LaH2F (P6/mmm)

The formula and the starting structure were drawn at random, so another structure may well be more stable.

How was it computed?
Our DFT code relaxed the cell in PBEsol, with our DFT code's soft PAW datasets, plane waves to 420 eV, Gaussian smearing of 0.02 eV. That geometry also served for G0W0@PBE (ABINIT). A copy was also relaxed with the machine-learned potential SevenNet-l3i5+D3(BJ) and r2SCAN (our DFT code).

The G0W0@PBE k-mesh misses a band edge, which was reached by a step of 0.25 eV along the PBEsol bands. A review of the runs doubts the band gap from G0W0@PBE (ABINIT), as the step to a band edge, which was taken from another method's bands, may not hold here.

Where are the atoms?
data_LaH2F
_symmetry_space_group_name_H-M 'P6/mmm'
_symmetry_Int_Tables_number 191
_cell_length_a 4.143
_cell_length_b 4.143
_cell_length_c 4.614
_cell_angle_alpha 90
_cell_angle_beta 90
_cell_angle_gamma 120
loop_
_atom_site_label
_atom_site_fract_x
_atom_site_fract_y
_atom_site_fract_z
H1 0.3333 0.6667 0.5
F1 0 0 0
La1 0 0 0.5

La has 2 F at 2.31 and 6 H at 2.39 Å.

What is known of its stability?
At 0 K, PBEsol finds no imaginary vibration at the zone centre, though local-orbital WC in the program SIESTA finds a vibration that is very soft or unstable.

What does the calculation predict?
Property | PBEsol | G0W0@PBE | SevenNet-l3i5+D3(BJ) | r2SCAN
Band gap (eV) | 2.30 | 3.61 | n/a | 2.80
Formation energy (eV/atom) | −1.647 | n/a | −1.709 | −1.805
Volume per atom (Å³) | 17.15 | n/a | 16.49 | 17.61
Mean static permittivity | 14.0 | n/a | n/a | 13.2
Bulk modulus (GPa) | 59 | n/a | n/a | 58
Harmonic-mean electron mass (m_e) | 1.642 | n/a | n/a | 1.630
Mean electronic permittivity | 3.97 | n/a | n/a | 3.56

In PBEsol the gap is direct; the valence edge is mainly H s and La f.

Computing times, on virtual CPUs of a shared Intel Xeon (Granite Rapids) server
Method | k-points | One run
PBEsol (our DFT code) | 8×8×6 | 14 s on 1 CPU
r2SCAN (our DFT code) | 8×8×6 | 9.8 s on 1 CPU
HSE06@PBE (GPAW) | 5×5×4 | not given
G0W0@PBE (ABINIT) | 4×4×3 | not given
SevenNet-l3i5+D3(BJ) | n/a | under 1 s on 1 CPU
One run is the wall time to compute the 4-atom cell from scratch, at fixed geometry with those k-points, plus any analysis of its bands, orbitals and charges, which differs between methods.